Relaxed structures: I4/mmm In(110) on P21/c ZrO2(11-1)

4 cells of In(110) on 1 of ZrO2(11-1), with [1-1-1] along [101]; the film is strained by +2.0% and −1.3% in the plane and −0.5% along its normal. The learned potential PET-MAD placed the film on the substrate, for up to three pairs of terminations. DFT then relaxed up to 6 Å on each side of the interface, with the rest of the substrate held and the rest of the film rigid, and the same atoms of each slab alone.

The interface (20 In, 48 O and 24 Zr atoms), relaxed in r2SCAN+rVV10:
92
Lattice="6.7735 0 0 3.2502 6.5664 0 0 0 43.2" pbc="T T F"
O 4.405 2.139 6.905
O 1.409 1.271 7.353
O 6.147 4.508 7.44
O 6.006 0.114 7.833
Zr 6.158 2.23 7.796
O 3.123 4.295 8.053
Zr 4.511 5.889 8.072
Zr 3.013 2.236 8.336
Zr 7.934 5.181 8.351
O 3.235 0.074 8.867
O 7.782 3.197 9.05
O 4.978 2.363 9.402
O 4.263 6.176 10.041
O 8.239 5.456 10.433
O 2.769 2.034 10.627
Zr 6.24 6.392 10.972
O 6.053 4.342 11.12
Zr 8.021 3.399 11.208
Zr 4.729 2.778 11.394
O 6.696 1.851 11.524
Zr 9.738 6.395 11.665
O 3.222 4.189 11.988
O 4.497 0.752 12.171
O 4.926 6.53 12.548
O 7.801 3.821 13.233
O 4.98 3.032 13.61
O 9.509 6.17 13.8
Zr 2.99 3.955 14.132
O 2.789 1.919 14.287
Zr 4.752 1.017 14.395
Zr 1.475 0.35 14.553
O 6.688 6.014 14.661
Zr 6.487 3.979 14.816
O 6.742 1.763 15.147
O 4.497 4.901 15.337
O 8.45 4.113 15.715
O 4.551 1.404 16.399
O 1.73 0.616 16.777
O 6.259 3.754 16.967
Zr 6.514 1.538 17.298
O 9.563 6.069 17.454
Zr 4.752 5.167 17.561
Zr 8.249 4.5 17.72
O 3.438 3.598 17.827
Zr 3.237 1.562 17.983
O 6.742 5.913 18.314
O 1.247 2.485 18.504
O 5.2 1.696 18.882
O 4.551 5.554 19.566
O 8.496 4.776 19.944
O 3.008 1.332 20.132
Zr 6.511 5.691 20.458
O 6.301 3.661 20.606
Zr 1.49 2.748 20.724
Zr 4.989 2.096 20.892
O 6.952 1.179 20.983
Zr 3.234 5.705 21.147
O 3.47 3.486 21.478
O 4.767 0.064 21.7
O 5.208 5.896 22.053
O 8.041 3.163 22.721
O 5.228 2.329 23.063
O 2.985 5.437 23.261
Zr 3.253 3.263 23.67
Zr 5.09 0.332 23.84
O 3.117 1.222 23.967
Zr 4.978 6.213 24.039
O 7.017 5.361 24.245
Zr 6.767 3.278 24.301
O 7.005 1.074 24.482
O 4.808 4.225 24.677
O 1.882 3.357 25.265
In 8.759 5.229 26.926
In 2.122 1.805 26.971
In 5.309 1.831 27.147
In 5.245 5.299 27.334
In 7.159 3.596 29.124
In 3.599 3.621 29.395
In 3.808 0.294 29.537
In 0.288 0.442 29.494
In 1.991 1.933 31.824
In 5.378 1.933 31.824
In 5.309 5.216 31.824
In 8.696 5.216 31.824
In 0.333 0.286 34.146
In 3.719 0.286 34.146
In 3.651 3.569 34.146
In 7.038 3.569 34.146
In 1.992 1.932 36.469
In 5.379 1.932 36.469
In 5.311 5.215 36.469
In 8.697 5.215 36.469

The slab of P21/c ZrO2(11-1) alone (48 O and 24 Zr atoms), relaxed in r2SCAN+rVV10:
72
Lattice="6.7735 0 0 3.2502 6.5664 0 0 0 32" pbc="T T F"
O 4.405 2.139 6.85
O 1.409 1.271 7.298
O 6.147 4.508 7.386
Zr 6.158 2.23 7.742
O 6.006 0.114 7.778
O 3.123 4.295 7.999
Zr 4.511 5.889 8.017
Zr 3.013 2.236 8.281
Zr 7.934 5.181 8.296
O 3.235 0.074 8.812
O 7.782 3.197 8.996
O 4.978 2.363 9.348
O 4.263 6.176 9.986
O 8.239 5.456 10.378
O 2.769 2.034 10.572
Zr 6.24 6.392 10.917
O 6.053 4.342 11.066
Zr 8.021 3.399 11.153
Zr 4.729 2.778 11.34
O 6.696 1.851 11.469
Zr 9.738 6.395 11.611
O 3.222 4.189 11.933
O 4.497 0.752 12.116
O 4.926 6.53 12.494
O 7.801 3.821 13.178
O 4.98 3.032 13.556
O 9.509 6.17 13.746
Zr 2.99 3.955 14.077
O 2.789 1.919 14.232
Zr 4.752 1.017 14.34
Zr 1.475 0.35 14.498
O 6.688 6.014 14.606
Zr 6.487 3.979 14.762
O 6.742 1.763 15.093
O 4.497 4.901 15.283
O 8.45 4.113 15.661
O 4.551 1.404 16.345
O 1.73 0.616 16.722
O 6.259 3.754 16.913
Zr 6.514 1.538 17.244
O 9.563 6.069 17.399
Zr 4.752 5.167 17.507
Zr 8.249 4.5 17.665
O 3.438 3.598 17.773
Zr 3.237 1.562 17.928
O 6.742 5.913 18.26
O 1.247 2.485 18.45
O 5.2 1.696 18.827
O 4.551 5.554 19.512
O 8.489 4.78 19.884
O 3.004 1.327 20.077
Zr 6.509 5.69 20.394
O 6.296 3.665 20.537
Zr 1.492 2.741 20.662
O 6.951 1.176 20.945
Zr 4.978 2.12 20.851
Zr 3.234 5.69 21.086
O 3.452 3.492 21.417
O 4.762 0.058 21.632
O 5.215 5.901 22.019
O 8.016 3.166 22.652
O 5.21 2.324 23.004
O 2.995 5.449 23.195
Zr 5.054 0.335 23.712
Zr 3.197 3.285 23.721
O 3.099 1.219 23.992
Zr 4.965 6.191 23.99
O 6.983 5.402 24.231
Zr 6.825 3.28 24.26
O 6.842 1.022 24.608
O 4.81 4.239 24.706
O 1.82 3.372 25.144

The strained slab of I4/mmm In(110) alone (20 In atoms), relaxed in r2SCAN+rVV10:
20
Lattice="6.7735 0 0 3.2502 6.5664 0 0 0 22.4" pbc="T T F"
In 2.107 1.966 6.496
In 5.494 1.966 6.496
In 5.426 5.25 6.496
In 8.812 5.25 6.496
In 0.448 0.324 8.815
In 3.835 0.324 8.815
In 3.767 3.607 8.815
In 7.153 3.607 8.815
In 2.108 1.968 11.201
In 5.495 1.968 11.201
In 5.427 5.251 11.201
In 8.813 5.251 11.201
In 0.45 0.321 13.523
In 3.837 0.321 13.523
In 3.768 3.604 13.523
In 7.155 3.604 13.523
In 2.109 1.966 15.846
In 5.496 1.966 15.846
In 5.428 5.249 15.846
In 8.815 5.249 15.846
